Relaxed structures from a DFT study of an O vacancy near the interface of SiO2 on Si3N4

They can include metastable forms and reference structures, such as a clean host or a free molecule. Learned potentials proposed many of the starting structures, and made any amorphous part.

A periodic cell (H22N162O149Si194, charge +1, net moment 1 μB), relaxed in HSE06:
527
Lattice="11.3 11.3 0 -11.3 11.3 0 0.0291 0.0511 25.4063" pbc="T T T"
O 6.311 10.145 0.14
O -4.996 10.181 0.147
Si 6.865 8.623 0.246
Si -4.429 8.662 0.235
N 1.786 6.487 0.344
Si 3.222 9.728 0.309
Si -8.086 9.763 0.326
O -0.799 10.615 0.323
O 10.479 10.584 0.336
O -2.225 17.136 0.314
O -2.285 5.917 0.352
N -0.595 7.896 0.405
N 1.805 17.798 0.357
N -0.575 19.167 0.432
Si -1.66 2.27 0.702
Si -1.681 13.557 0.715
O 5.005 5.913 0.786
N -7.101 8.397 0.808
N 4.194 8.366 0.817
O 5 17.25 0.777
N 1.678 9.276 0.873
N 1.677 20.589 0.892
O -0.211 2.967 0.96
O -0.236 14.265 0.954
Si 1.155 2.037 1.08
N 3.783 11.148 1.078
N -7.521 11.17 1.114
Si 1.139 13.347 1.059
Si -5.162 16.091 1.083
Si 6.13 16.124 1.069
N -3.001 3.114 1.281
Si 3.483 3.842 1.339
Si -5.791 10.93 1.303
Si 5.515 10.917 1.28
N -3.011 14.4 1.312
Si 3.48 15.15 1.31
Si -1.288 6.639 1.401
Si -1.278 17.897 1.394
N 6.271 12.349 1.608
O 2.554 13.859 1.646
N -5.03 12.351 1.651
O -8.74 13.854 1.693
N -6.207 14.819 1.737
N 5.092 14.832 1.699
N -4.661 7.989 1.815
N 6.627 7.967 1.832
N -2.039 12.178 1.844
N 9.268 12.193 1.834
Si -0.676 11.142 1.889
Si 10.618 11.137 1.891
N -0.095 5.532 2
Si 1.527 6.15 1.97
N -0.08 16.811 2.009
Si 1.534 17.449 1.977
Si -3.526 12.906 2.11
Si 7.775 12.915 2.068
N 0.678 0.891 2.225
N 0.674 12.203 2.217
N 2.714 4.977 2.341
N 2.726 16.276 2.333
N -4.186 5.305 2.416
Si -6.26 8.433 2.371
Si 5.035 8.424 2.381
N -4.179 16.588 2.422
Si 1.309 9.205 2.573
Si 1.307 20.508 2.589
Si 5.518 13.474 2.702
Si -3.266 3.912 2.792
N -0.312 9.782 2.85
N -6.09 10.067 2.812
N 5.205 10.066 2.797
Si -5.78 13.47 2.751
Si -3.261 15.203 2.824
Si -3.899 6.944 2.943
N -2.145 7.131 2.889
H -1.026 9.069 2.946
Si -7.538 11.033 2.907
Si 3.756 11.032 2.874
N -2.147 18.39 2.883
H -1.024 20.361 2.946
N -0.317 21.082 2.862
Si -3.903 18.224 2.951
N 1.481 7.557 3.077
N 1.478 18.856 3.086
Si -0.321 4.632 3.45
N -4.222 13.862 3.443
N 7.07 13.867 3.398
H 3.62 6.902 3.475
N -8.911 10.193 3.527
N 2.382 10.2 3.506
Si -0.31 15.918 3.462
H 3.634 18.199 3.468
N 4.305 12.582 3.607
N 0.873 3.434 3.741
N -1.811 3.863 3.727
N -6.885 7.497 3.682
N 4.407 7.492 3.693
N -6.988 12.575 3.659
N 0.889 14.727 3.736
N -1.799 15.142 3.748
Si 0.71 1.701 3.839
Si 0.711 13 3.837
Si 2.391 15.546 3.842
Si 2.378 4.246 3.853
H -1.574 1.865 4.111
H -1.564 13.183 4.125
N -0.83 1.281 4.457
Si -1.641 6.738 4.528
N -0.828 12.592 4.478
Si -1.646 18.001 4.525
N -0.139 6.01 4.638
N -4.468 7.397 4.569
N 6.827 7.368 4.579
N -0.134 17.294 4.646
N 2.417 5.674 4.734
Si 1.345 6.925 4.723
N 2.421 16.97 4.727
Si 1.349 18.221 4.728
N -9.34 12.447 4.917
N 1.969 12.448 4.899
N 3.423 3.528 5.002
N 3.448 14.831 4.981
N -2.855 5.572 5.105
Si -9.398 10.721 5.114
Si 1.893 10.725 5.098
Si -7.777 13.166 5.128
Si 3.533 13.168 5.086
N -2.866 16.837 5.11
Si -6.047 7.221 5.155
Si 5.245 7.197 5.162
H 7.433 13.761 5.178
H -3.886 13.747 5.268
Si -2.266 4.032 5.444
Si -2.266 15.308 5.471
N 0.328 10.434 5.686
N 0.337 21.702 5.681
N -2.037 7.806 5.837
Si -1.016 11.633 5.824
Si 10.293 11.593 5.78
N -2.036 19.059 5.837
Si -3.509 6.866 5.912
N 8.081 14.008 5.935
Si 3.326 16.293 5.949
Si -3.515 18.133 5.92
Si 3.304 4.99 5.967
N 4.868 5.656 6.028
N -3.224 14.002 6.008
N 4.882 16.976 6.007
N 1.853 7.7 6.212
N 3.076 10.139 6.228
N 1.874 18.993 6.215
N -8.219 10.146 6.254
N -2.375 10.707 6.338
H 5.582 10.673 6.291
N 8.936 10.655 6.262
H -0.463 5.016 6.378
H -0.45 16.296 6.38
H -5.737 10.683 6.473
N -6.22 8.283 6.559
N 5.064 8.27 6.553
N -1.132 4.306 6.651
N -7.124 12.839 6.71
N 4.203 12.824 6.651
N -1.121 15.592 6.663
Si -7.931 8.524 6.803
Si 3.354 8.519 6.791
Si -2.004 9.096 6.908
Si 4.331 11.115 6.9
Si -2.001 20.36 6.885
Si -7.02 11.136 7.001
N -0.574 0.83 7.324
N 2.269 5.166 7.374
N -4.284 6.568 7.388
Si 0.368 10.641 7.391
N -0.557 12.144 7.372
N 2.309 16.458 7.366
Si -5.504 16.558 7.44
Si 5.814 16.576 7.412
N -4.299 17.843 7.395
Si 0.351 21.92 7.389
Si 7.484 13.776 7.521
Si -3.808 13.778 7.61
N 6.086 14.844 7.609
Si 1.822 6.791 7.739
N 7.697 9.145 7.728
Si 7.999 10.875 7.73
N -5.225 14.833 7.688
Si 1.853 18.079 7.737
Si 6.327 8.123 7.849
N -3.58 9.168 7.796
Si -3.275 10.905 7.848
Si -4.956 8.144 7.863
N 6.817 12.146 7.868
N -0.542 20.558 7.947
N -0.534 9.289 7.953
N -4.481 12.165 7.988
Si 4.709 13.841 8.04
Si -6.63 13.852 8.119
Si -1.056 3.784 8.238
N -9.68 11.489 8.163
N 1.642 11.502 8.161
Si -1.023 15.07 8.248
N 0.573 3.143 8.273
N 3.164 7.683 8.317
N 0.615 14.441 8.258
N 3.182 18.983 8.327
Si 0.521 1.479 8.421
N -2.376 2.699 8.498
Si 0.543 12.785 8.465
Si 1.937 4.06 8.63
N 4.275 10.807 8.622
N -2.334 13.986 8.56
Si 1.986 15.345 8.616
N -7.094 10.843 8.728
N 4.936 16.838 8.837
N 4.897 5.532 8.851
N 0.572 6.958 8.935
N -8.055 14.386 8.9
N 3.311 14.384 8.864
N 0.604 18.223 8.931
N 8.872 11.146 9.185
Si 5.7 11.648 9.188
Si 0.248 8.611 9.296
N -2.388 11.181 9.31
Si -5.648 11.677 9.272
Si 0.237 19.87 9.293
Si 4.291 7.007 9.434
Si 2.671 10.911 9.369
Si 4.313 18.3 9.435
N -5.676 8.143 9.474
N 5.616 8.13 9.461
Si -8.721 10.95 9.455
N -1.103 4.86 9.574
Si 9.395 12.745 9.581
N 5.164 13.152 9.647
N -1.068 16.148 9.577
H -6.034 16.276 9.613
H 5.308 16.274 9.591
Si -1.852 12.786 9.72
N -6.235 13.161 9.742
N 1.727 9.527 9.851
N 1.678 20.822 9.88
N -0.227 1.258 9.978
H -1.971 4.868 10.088
N -0.14 12.627 10.091
N 1.667 4.839 10.152
Si 0.211 5.753 10.188
H -1.882 16.054 10.166
N 1.721 16.097 10.152
Si 0.262 17.012 10.187
N 6.464 10.633 10.289
N -4.851 10.661 10.346
Si -7.778 13.589 10.434
Si 3.661 13.58 10.372
N 2.597 12.215 10.596
Si 8.049 11.154 10.676
N -8.917 12.269 10.694
Si 5.87 9.123 10.838
Si -3.279 11.224 10.763
N -0.391 8.72 10.887
Si -5.457 9.139 10.855
N -0.414 19.925 10.877
N 3.833 6.487 11.024
H -2.516 7.107 10.989
N -2.925 12.933 11.043
N 8.425 12.852 10.976
N 3.859 17.749 11.017
H -2.518 18.275 11.022
Si 2.874 5.031 11.338
Si 0.979 12.234 11.349
Si 2.932 16.278 11.337
Si 0.621 0.83 11.38
Si 1.182 9.234 11.447
Si 1.141 20.469 11.467
Si -1.352 7.587 11.748
N 3.665 14.72 11.707
N -7.721 14.782 11.724
Si -1.344 18.776 11.747
N -0.168 6.288 11.82
N -0.138 17.501 11.824
O 7.049 8.719 11.914
N -6.88 9.116 11.9
N 4.473 9.153 11.909
O -4.292 8.766 11.959
N 0.972 10.713 12.237
N 8.699 10.735 12.236
Si 3.749 7.625 12.31
N -10.43 10.632 12.276
Si 3.731 18.878 12.301
N 2.029 8.043 12.417
N -2.751 10.883 12.386
N 2.009 19.269 12.416
Si 9.062 12.45 12.488
N -0.539 1.573 12.603
Si -2.574 12.626 12.674
O 2.184 5.441 12.766
O 2.231 16.672 12.766
Si 1.114 6.646 12.915
Si 1.128 17.855 12.93
Si 7.447 9.895 13.006
N 6.098 11.026 13.038
O -5.748 15.932 13.009
O 5.564 15.97 12.959
Si -3.984 9.958 13.059
N -5.379 11.016 13.092
N -1.178 13.354 13.197
N -1.758 8.21 13.297
Si -6.818 10.148 13.322
Si 4.614 10.219 13.309
Si -6.934 14.828 13.296
Si 4.483 14.771 13.279
N -1.72 19.403 13.298
H -1.211 9.037 13.509
O -8.157 11.018 13.548
O 3.261 11.088 13.54
Si 0.402 13.245 13.55
H -1.152 20.217 13.506
O 5.371 13.486 13.635
N -6.68 6.983 13.737
N 4.64 7.016 13.742
O 8.023 12.927 13.667
O -6.304 13.409 13.682
Si -9.719 10.677 13.817
Si 1.68 10.771 13.781
O -3.701 13.079 13.758
Si -5.315 5.914 13.905
O -3.879 6.723 13.867
Si -5.329 17.2 13.927
O -3.879 17.979 13.871
Si -5.128 12.402 14.044
Si 6.505 12.409 13.964
Si 0.072 1.857 14.147
O 1.148 3.048 14.205
O 0.997 14.513 14.34
O 0.766 6.923 14.487
Si -2.948 7.93 14.498
O 0.913 11.999 14.477
O 0.77 18.097 14.508
Si -2.906 19.152 14.502
O -10.45 11.825 14.649
O 3.506 14.935 14.624
O 3.489 3.843 14.667
N -3.843 9.402 14.685
N 7.574 9.37 14.657
O 1.383 9.501 14.708
O 1.353 20.656 14.693
N -6.578 9.453 14.904
N 4.854 9.523 14.887
O -1.078 2.167 15.218
Si -6.866 7.821 15.228
Si 4.488 7.906 15.215
O 6.193 16.425 15.317
Si 2.168 3.294 15.448
Si 1.47 8.057 15.422
O -5.138 16.454 15.367
O 6.417 11.782 15.473
Si 2.152 14.566 15.479
Si 1.445 19.245 15.454
Si -5.158 10.096 15.638
Si 6.293 10.146 15.629
O -5.132 11.752 15.551
O 2.995 7.673 15.755
O 2.963 18.827 15.791
O -2.23 7.732 15.934
O -2.184 18.882 15.927
O -5.754 7.336 16.326
O 5.563 7.399 16.343
O 2.318 13.133 16.285
O -8.931 13.172 16.266
O 1.448 4.351 16.482
O 1.511 15.629 16.577
Si -5.014 5.933 16.707
Si -5.044 17.282 16.741
Si -1.097 1.965 16.812
O -0.873 5.748 16.819
O 0.805 8.214 16.88
O 0.797 19.454 16.915
O -2.413 13.168 17.041
O -0.944 16.849 16.964
Si -2.052 6.767 17.214
O 6.143 9.937 17.245
O 8.716 12.812 17.166
O 0.044 0.933 17.28
O -3.536 6.108 17.348
O -5.261 9.839 17.252
Si -2.059 17.994 17.269
Si 0.136 4.642 17.421
Si 1.712 12.145 17.442
Si -9.653 12.16 17.365
O -3.572 17.397 17.413
O -9.364 10.537 17.454
O 1.979 10.532 17.493
O 0.07 12.164 17.476
O -0.769 3.329 17.579
Si 0.266 15.974 17.579
O 5.433 16.374 17.73
O -5.938 16.454 17.767
Si -1.045 13.173 17.92
Si 1.231 9.199 18.099
O -0.433 14.602 18.123
Si 1.204 20.513 18.095
Si -3.458 13.129 18.278
O -6.709 14.104 18.372
O 4.684 14.066 18.414
O -4.355 11.882 18.487
O -1.648 7.476 18.633
Si -5.486 10.726 18.576
Si 5.831 10.738 18.623
Si 7.957 13.061 18.557
O -4.146 14.527 18.553
O 7.27 14.528 18.602
O -1.655 18.772 18.646
O -0.188 9.655 18.748
O 6.819 11.977 18.724
O -9.077 12.797 18.747
Si -5.62 15.234 18.741
Si 5.802 15.193 18.748
O -0.221 20.954 18.728
O 4.377 11.436 18.796
O -6.877 11.499 18.765
O 2.278 12.83 18.792
O 0.531 5.101 18.904
O 0.731 16.67 18.942
Si -7.526 12.934 19.144
O 2.109 8.36 19.191
Si 3.85 12.919 19.187
O 2.118 19.728 19.209
O -2.057 12.77 19.327
Si -1.31 8.786 19.53
Si -1.338 20.108 19.54
O -2.72 9.546 19.724
O 9.038 12.775 19.712
O 8.546 9.54 19.767
O 6.028 9.803 19.935
O -5.241 9.888 19.936
O 3.835 6.532 20.227
O -5.582 15.896 20.195
O 5.763 15.952 20.167
O 3.89 17.929 20.218
Si 0.714 4.96 20.498
Si 2.507 7.44 20.487
Si 0.839 16.404 20.538
Si 2.576 18.851 20.512
O 1.834 3.81 20.702
O -7.403 13.4 20.679
O 3.934 13.422 20.716
O 1.892 15.184 20.702
Si -3.881 9.87 20.81
O 1.303 6.425 20.924
Si 7.364 9.816 20.855
Si -2.172 12.304 21.033
O -0.712 20.021 21.049
Si 4.828 5.593 21.116
O -0.713 8.71 21.051
Si 4.884 16.958 21.076
O 1.417 17.829 21.053
Si 8.959 12.268 21.245
O -0.66 4.529 21.288
O -3.521 11.434 21.255
O -0.573 15.962 21.262
O -0.948 11.355 21.412
Si 3.103 3.234 21.519
O 7.657 11.299 21.49
Si 3.164 14.593 21.521
O 10.224 11.337 21.605
O 2.885 8.426 21.723
O -8.346 8.555 21.734
O -2.184 13.778 21.655
O -5.446 6.594 21.944
O 3.979 4.517 21.983
O 5.797 6.503 21.997
O 7.26 8.689 22.01
O -3.998 8.809 22.023
O 8.953 13.685 22.034
O 4.037 15.887 21.961
Si -0.423 9.947 22.088
Si -0.472 21.235 22.134
O 1.149 10.248 22.315
Si -1.215 14.916 22.354
O 1.103 21.559 22.352
Si -1.282 3.542 22.459
O -8.682 13.746 22.811
O 2.653 13.825 22.819
Si 6.808 7.392 22.887
Si -4.463 7.467 22.874
O -0.018 14.027 22.945
O -0.041 2.691 23.021
Si 2.201 9.194 22.96
Si -9.099 9.253 22.978
O -3.187 6.55 23.284
O -3.205 17.786 23.281
O -1.167 9.576 23.465
O -1.167 20.748 23.502
O -2.065 15.57 23.563
Si 1.384 2.942 23.698
O -2.009 4.347 23.66
Si 1.389 14.287 23.678
O 1.447 4.619 23.753
O 1.253 8.168 23.786
O 1.43 15.962 23.753
O 1.307 19.475 23.803
O 3.668 6.545 24.015
O 3.675 17.874 24.002
O 3.222 9.819 24.059
O -8.091 9.895 24.082
Si -2.971 5.398 24.424
N -5.193 7.831 24.378
N 6.106 7.781 24.397
Si -2.968 16.636 24.408
Si 2.531 5.505 24.592
Si 2.536 16.839 24.583
H -1.74 1.836 24.736
H -1.772 13.141 24.74
O 1.494 1.894 24.925
O 1.453 13.22 24.892
O -4.381 4.804 25.003
O -4.37 16.055 25.016
Si -6.593 7.197 25.127
Si 4.703 7.16 25.143
Si -1.34 9.31 25.062
Si -1.347 20.562 25.094
O 3.344 4.239 25.196
O 3.343 15.562 25.17
O -2.865 8.928 25.293
Si 1.067 8.006 25.381
O 8.439 8.857 25.351
Si 1.083 19.314 25.394
